Triclinic Ga2Al2Te5Se from first principles

This crystal was modelled from GaAlS3 (Cc; itself a constructed crystal) by replacing S by Se, then replacing 83.3% of the Se by Te in an ordered pattern.

Method
Our DFT code relaxed the cell in HSE06, with our DFT code's soft PAW datasets, plane waves to 420 eV, Gaussian smearing of 0.02 eV, and energies, forces and stresses corrected to twice the k-points along each axis by r2SCAN's change. A copy was also relaxed with r2SCAN (our DFT code).

Computing times, on virtual CPUs of a shared AMD EPYC server
Method | k-points | One run
HSE06 (our DFT code) | 3×3×2 | 2 min on 1 CPU
r2SCAN (our DFT code) | 5×5×4 | 3.6 min on 1 CPU
One run is the wall time to compute the 10-atom cell from scratch, at fixed geometry with those k-points, plus any analysis of its bands, orbitals and charges, which differs between methods. Semilocal runs correct the energies, forces and stresses of HSE06 (our DFT code) for a coarse k-mesh, and a single run's time leaves them out.

Spin-orbit coupling is left out of the properties listed below, though the crystal holds Te. The HSE06 k-mesh is coarse, which can put its gap about 0.05 eV off.

Properties
Method | Band gap (eV) | Formation energy (eV/atom) | Volume per atom (Å³)
HSE06 | 1.85 | −0.546 | 31.61
r2SCAN | 1.39 | −0.531 | 31.60

In HSE06 the gap is nearly direct. Local-orbital LDA in the program SIESTA disagrees on the band gap, giving 0.83 eV. PBEsol in our DFT code disagrees on the formation energy, giving −0.374 eV/atom.

Stability
At 0 K, HSE06 finds no imaginary vibration at the zone centre.

Structure
The crystal is triclinic (P1). Its primitive cell in JSON:
{"lattice_angstrom": [[-3.2921, -3.6696, -5.4654], [-3.2582, 3.5706, -5.4192], [7.9904, 0.0368, -0.0531]], "species": ["Al", "Al", "Te", "Te", "Te", "Te", "Te", "Se", "Ga", "Ga"], "fractional": [[0.7217, 0.5959, 0.4898], [0.5944, 0.7111, 0.9859], [0.0521, 0.2205, 0.3843], [0.2163, 0.0444, 0.8791], [0.8905, 0.702, 0.875], [0.6899, 0.8999, 0.3706], [0.3676, 0.5289, 0.3456], [0.5589, 0.3694, 0.8611], [0.8944, 0.1075, 0.9982], [0.0916, 0.8977, 0.4932]]}